Relaxed crystal structures

CoTa2S6 (R-3m), relaxed in r2SCAN+rVV10:
{"group": "R-3m", "cell": {"a": 3.331, "c": 52.027}, "sites": [["Co", "3a", 0, 0, 0], ["Ta", "6c", 0, 0, 0.1035], ["S", "6c", 0, 0, 0.2593], ["S", "6c", 0, 0, 0.3556], ["S", "6c", 0, 0, 0.4665]]}

CoTa2S6 (P-1), relaxed in r2SCAN+rVV10:
{"group": "P-1", "cell": {"a": 3.434, "b": 5.917, "c": 8.825, "alpha": 87.64, "beta": 79.81, "gamma": 89.91}, "sites": [["Co", "1a", 0, 0, 0], ["Ta", "2i", 0.3017, 0.9699, 0.3034], ["S", "2i", 0.1188, 0.767, 0.7958], ["S", "2i", 0.2361, 0.239, 0.5453], ["S", "2i", 0.4251, 0.7466, 0.0996]]}

FeTa2S6 (P-1), no spin, relaxed in r2SCAN+rVV10:
{"group": "P-1", "cell": {"a": 3.395, "b": 5.919, "c": 8.692, "alpha": 87.22, "beta": 78.65, "gamma": 90.16}, "sites": [["Fe", "1a", 0, 0, 0], ["Ta", "2i", 0.3308, 0.9901, 0.298], ["S", "2i", 0.1055, 0.7475, 0.797], ["S", "2i", 0.226, 0.2338, 0.5526], ["S", "2i", 0.45, 0.7551, 0.0938]]}

CoTa2S6 (P-1), relaxed in r2SCAN+rVV10:
{"group": "P-1", "cell": {"a": 6.477, "b": 6.527, "c": 8.939, "alpha": 97.64, "beta": 101.63, "gamma": 104.27}, "sites": [["Co", "2i", 0.0007, 0.2595, 0.0003], ["Ta", "2i", 0.076, 0.111, 0.311], ["Ta", "2i", 0.0755, 0.6108, 0.3114], ["S", "2i", 0.2034, 0.735, 0.8296], ["S", "2i", 0.2036, 0.2359, 0.8316], ["S", "2i", 0.2141, 0.932, 0.5227], ["S", "2i", 0.215, 0.4317, 0.5228], ["S", "2i", 0.2887, 0.8892, 0.1957], ["S", "2i", 0.2911, 0.3912, 0.1983]]}

CoTa2S6 (P21/m), relaxed in r2SCAN+rVV10:
{"group": "P2_1/m", "cell": {"a": 17.166, "b": 3.346, "c": 5.859, "beta": 89.97}, "sites": [["Co", "2e", 0.0849, 0.25, -0.0016], ["Ta", "2e", 0.2284, 0.75, -0.0051], ["Ta", "2e", 0.4173, 0.25, 0.0081], ["S", "2e", 0.1837, 0.25, 0.2617], ["S", "2e", 0.356, 0.75, 0.2502], ["S", "2e", 0.5302, 0.25, 0.2621], ["S", "2e", 0.7016, 0.75, 0.2418], ["S", "2e", 0.8757, 0.25, 0.2516], ["S", "2e", 0.0272, 0.75, 0.1922]]}

CoTa2S6 (P-1), relaxed in r2SCAN+rVV10:
{"group": "P-1", "cell": {"a": 9.362, "b": 6.861, "c": 5.797, "alpha": 90.15, "beta": 87.76, "gamma": 87.2}, "sites": [["Co", "2i", 0.4204, 0.3518, 1.0055], ["Ta", "2i", 0.1821, 0.1303, 1.0024], ["Ta", "2i", 0.1819, 0.6344, 0.9675], ["S", "2i", 0.0553, 0.3752, 0.2353], ["S", "2i", 0.0581, 0.8688, 0.228], ["S", "2i", 0.2585, 0.3586, 0.7163], ["S", "2i", 0.2611, 0.8636, 0.7187], ["S", "2i", 0.3784, 0.1028, 0.2255], ["S", "2i", 0.3843, 0.6142, 0.2232]]}

CoTa2S6 (Pm), relaxed in r2SCAN+rVV10:
{"group": "Pm", "cell": {"a": 11.381, "b": 3.345, "c": 17.92, "beta": 82.89}, "sites": [["Co", "1a", 0.128, 0, 0], ["Co", "1b", 0.8702, 0.5, 0.0032], ["Ta", "1b", 0.345, 0.5, 0.9982], ["Ta", "1a", 0.6528, 0, 0.007], ["S", "1b", 0.0296, 0.5, 0.0641], ["S", "1a", 0.2619, 0, 0.0868], ["S", "1b", 0.5283, 0.5, 0.0791], ["S", "1a", 0.7958, 0, 0.0866], ["S", "1a", 0.9686, 0, 0.9387], ["S", "1b", 0.7339, 0.5, 0.9183], ["S", "1a", 0.4694, 0, 0.926], ["S", "1b", 0.2039, 0.5, 0.9173], ["Co", "1b", 1.0036, 0.5, 0.3278], ["Co", "1a", 0.2595, 0, 0.3326], ["Ta", "1a", 0.7885, 0, 0.3235], ["Ta", "1b", 0.4758, 0.5, 0.3357], ["S", "1b", 0.1871, 0.5, 0.268], ["S", "1a", 0.4277, 0, 0.2469], ["S", "1b", 0.6899, 0.5, 0.2525], ["S", "1a", 0.9626, 0, 0.2438], ["S", "1a", 0.0757, 0, 0.3928], ["S", "1b", 0.8341, 0.5, 0.4124], ["S", "1a", 0.5735, 0, 0.4065], ["S", "1b", 0.3024, 0.5, 0.4157], ["Ta", "1b", 0.926, 0.5, 0.666], ["Ta", "1a", 0.1745, 0, 0.6661], ["Ta", "1b", 0.426, 0.5, 0.6662], ["Ta", "1a", 0.6751, 0, 0.6662], ["S", "1b", 0.1085, 0.5, 0.578], ["S", "1a", 0.3587, 0, 0.5787], ["S", "1b", 0.6093, 0.5, 0.578], ["S", "1a", 0.859, 0, 0.5787], ["S", "1b", 0.074, 0.5, 0.7542], ["S", "1a", 0.3245, 0, 0.7536], ["S", "1b", 0.5749, 0.5, 0.7543], ["S", "1a", 0.8251, 0, 0.7534]]}

CoTa2S6 (Pm), relaxed in r2SCAN+rVV10:
{"group": "Pm", "cell": {"a": 17.217, "b": 3.366, "c": 5.853, "beta": 89.78}, "sites": [["Co", "1a", 0, 0, 0], ["Ta", "1b", 0.1423, 0.5, 0.0106], ["Co", "1a", 0.327, 0, -0.0038], ["Ta", "1b", 0.4735, 0.5, -0.0094], ["Ta", "1a", 0.6617, 0, 0.0046], ["Ta", "1b", 0.8225, 0.5, 0.0006], ["S", "1a", 0.0969, 0, 0.2733], ["S", "1b", 0.273, 0.5, 0.2049], ["S", "1a", 0.427, 0, 0.2546], ["S", "1b", 0.5988, 0.5, 0.2448], ["S", "1a", 0.7716, 0, 0.2696], ["S", "1b", 0.945, 0.5, 0.2116], ["S", "1b", 0.041, 0.5, 0.7533], ["S", "1a", 0.2154, 0, 0.7846], ["S", "1b", 0.3679, 0.5, 0.7499], ["S", "1a", 0.5423, 0, 0.754], ["S", "1b", 0.7132, 0.5, 0.734], ["S", "1a", 0.8897, 0, 0.7677]]}

CoTa2S6 (P21/m), relaxed in r2SCAN+rVV10:
{"group": "P2_1/m", "cell": {"a": 11.381, "b": 3.345, "c": 35.525, "beta": 92.37}, "sites": [["Co", "2e", 0.1415, 0.25, 0.0807], ["Co", "2e", 0.8845, 0.75, 0.0821], ["Ta", "2e", 0.3577, 0.75, 0.0793], ["Ta", "2e", 0.668, 0.25, 0.0837], ["S", "2e", 0.0596, 0.75, 0.1128], ["S", "2e", 0.2987, 0.25, 0.1238], ["S", "2e", 0.562, 0.75, 0.1197], ["S", "2e", 0.8311, 0.25, 0.1237], ["S", "2e", 0.9667, 0.25, 0.05], ["S", "2e", 0.7265, 0.75, 0.0393], ["S", "2e", 0.4633, 0.25, 0.043], ["S", "2e", 0.1944, 0.75, 0.0391], ["Co", "2e", 0.1017, 0.75, 0.2446], ["Co", "2e", 0.359, 0.25, 0.2469], ["Ta", "2e", 0.8855, 0.25, 0.2425], ["Ta", "2e", 0.576, 0.75, 0.2484], ["S", "2e", 0.2697, 0.75, 0.2145], ["S", "2e", 0.5049, 0.25, 0.2039], ["S", "2e", 0.7686, 0.75, 0.2068], ["S", "2e", 0.0389, 0.25, 0.2025], ["S", "2e", 0.1908, 0.25, 0.2771], ["S", "2e", 0.9543, 0.75, 0.287], ["S", "2e", 0.692, 0.25, 0.2839], ["S", "2e", 0.4234, 0.75, 0.2885], ["Ta", "2e", 0.1125, 0.75, 0.4143], ["Ta", "2e", 0.3631, 0.25, 0.4136], ["Ta", "2e", 0.6124, 0.75, 0.4136], ["Ta", "2e", 0.8635, 0.25, 0.4138], ["S", "2e", 0.2722, 0.75, 0.3701], ["S", "2e", 0.5236, 0.25, 0.3694], ["S", "2e", 0.7741, 0.75, 0.3698], ["S", "2e", 0.0246, 0.25, 0.3701], ["S", "2e", 0.2854, 0.75, 0.4577], ["S", "2e", 0.535, 0.25, 0.4576], ["S", "2e", 0.7844, 0.75, 0.4575], ["S", "2e", 0.0347, 0.25, 0.4583]]}

CoTa2S6 (Pm), relaxed in r2SCAN+rVV10:
{"group": "Pm", "cell": {"a": 11.442, "b": 3.355, "c": 18.147, "beta": 77.06}, "sites": [["Co", "1a", 0.128, 0, 0], ["Co", "1b", 0.8708, 0.5, 0.0031], ["Ta", "1b", 0.3458, 0.5, 0.9985], ["Ta", "1a", 0.6516, 0, 0.0075], ["S", "1b", 0.0196, 0.5, 0.0643], ["S", "1a", 0.2478, 0, 0.0872], ["S", "1b", 0.5161, 0.5, 0.0796], ["S", "1a", 0.7824, 0, 0.0866], ["S", "1a", 0.9792, 0, 0.9384], ["S", "1b", 0.748, 0.5, 0.9183], ["S", "1a", 0.4816, 0, 0.9261], ["S", "1b", 0.2181, 0.5, 0.9172], ["Co", "1b", 0.9493, 0.5, 0.3293], ["Co", "1a", 0.2035, 0, 0.3344], ["Ta", "1a", 0.7339, 0, 0.3239], ["Ta", "1b", 0.4204, 0.5, 0.337], ["S", "1b", 0.142, 0.5, 0.2693], ["S", "1a", 0.3854, 0, 0.2483], ["S", "1b", 0.6469, 0.5, 0.2531], ["S", "1a", 0.9212, 0, 0.245], ["S", "1a", 0.0105, 0, 0.3944], ["S", "1b", 0.7658, 0.5, 0.4132], ["S", "1a", 0.5059, 0, 0.4085], ["S", "1b", 0.2342, 0.5, 0.4173], ["Ta", "1b", 0.8083, 0.5, 0.6644], ["Ta", "1a", 0.0573, 0, 0.6633], ["Ta", "1b", 0.3316, 0.5, 0.6642], ["Ta", "1a", 0.58, 0, 0.6652], ["S", "1b", 0.0139, 0.5, 0.5762], ["S", "1a", 0.2666, 0, 0.582], ["S", "1b", 0.5217, 0.5, 0.5776], ["S", "1a", 0.7712, 0, 0.5742], ["S", "1b", 0.1225, 0.5, 0.7453], ["S", "1a", 0.3734, 0, 0.7521], ["S", "1b", 0.6175, 0.5, 0.7559], ["S", "1a", 0.8682, 0, 0.7511]]}

CoTa2S6 (C2/m), relaxed in r2SCAN+rVV10:
{"group": "C2/m", "cell": {"a": 13.276, "b": 3.354, "c": 30.346, "beta": 95.34}, "sites": [["Co", "4i", 0.0363, 0, 0.2058], ["Co", "4i", 0.3801, 0, 0.8797], ["Ta", "4i", 0.1371, 0, 0.627], ["Ta", "4i", 0.193, 0, 0.0493], ["Ta", "4i", 0.286, 0, 0.4606], ["Ta", "4i", 0.4636, 0, 0.2767], ["S", "4i", 0.0234, 0, 0.3336], ["S", "4i", 0.038, 0, 0.0775], ["S", "4i", 0.1225, 0, 0.7699], ["S", "4i", 0.124, 0, 0.4919], ["S", "4i", 0.1701, 0, 0.1667], ["S", "4i", 0.221, 0, 0.9037], ["S", "4i", 0.2934, 0, 0.5935], ["S", "4i", 0.2975, 0, 0.319], ["S", "4i", 0.3599, 0, 0.0073], ["S", "4i", 0.3818, 0, 0.7516], ["S", "4i", 0.4479, 0, 0.4219], ["S", "4i", 0.4861, 0, 0.1593]]}
